Trigonal LaScAg2Cd2As4 from first principles

This crystal was modelled from LaAgCdP2 (P3m1; itself a constructed crystal) by making a 2 + 2 superlattice of La and Sc (0001) planes, then replacing P by As.

VASP relaxed the cell in HSE06, with PBE PAW potentials (Sc_sv, As, Ag, Cd, La), a 450 eV cutoff, Gaussian smearing of 0.02 eV, 25% exact exchange screened at 0.2 1/Å, and energies, forces and stresses corrected to twice the k-points along each axis by r2SCAN's change. A copy was also relaxed with r2SCAN (VASP) and the machine-learned potential PET-OMAD-S.

Computing times, on virtual CPUs of a shared Intel Xeon server
Method | k-points | One run
HSE06 (VASP) | 4×4×1 | 21 min on 16 CPUs
r2SCAN (VASP) | 6×6×1 | 4.5 min on 4 CPUs
SCAN (VASP) | 6×6×1 | 44 min on 2 CPUs
PET-OMAD-S | n/a | under 1 s on 1 CPU
One run is the wall time to compute the 20-atom cell from scratch, at fixed geometry with those k-points, plus any analysis of its bands, orbitals and charges, which differs between methods. Semilocal runs correct the energies, forces and stresses of HSE06 (VASP) for a coarse k-mesh, and a single run's time leaves them out.

The HSE06 k-mesh is coarse, which can put its gap about 0.05 eV off.

The crystal is trigonal (P3m1). Its primitive cell in extended XYZ format, in Å:
20
Lattice="4.3265 0 0 -2.1632 3.7468 0 0 0 27.9915" pbc="T T T"
As 0 2.498 5.62
As 0 2.498 12.352
As 0 2.498 19.021
As 0 2.498 26.285
As 2.163 1.249 1.757
As 2.163 1.249 8.424
As 2.163 1.249 15.161
As 2.163 1.249 22.489
Ag 0 2.498 2.705
Ag 0 2.498 9.496
Ag 0 2.498 16.179
Ag 0 2.498 23.383
Cd 2.163 1.249 4.49
Cd 2.163 1.249 11.197
Cd 2.163 1.249 17.95
Cd 2.163 1.249 25.24
Sc 0 0 7.155
Sc 0 0 13.883
La 0 0 20.855
La 0 0 0.131

Method | Band gap (eV) | Formation energy (eV/atom) | Volume per atom (Å³) | Bulk modulus (GPa)
HSE06 | 0.99 | −0.725 | 22.69 | n/a
r2SCAN | 0.71 | −0.714 | 22.71 | n/a
PET-OMAD-S | n/a | −0.582 | 21.86 | 74

In HSE06 the valence edge is mainly As p. PBEsol in the program VASP disagrees on the band gap, giving 0.37 eV. mTASK in the program VASP has no result, as it failed a test of convergence.

At 0 K, PET-OMAD-S finds no imaginary vibration in a supercell of 80 atoms.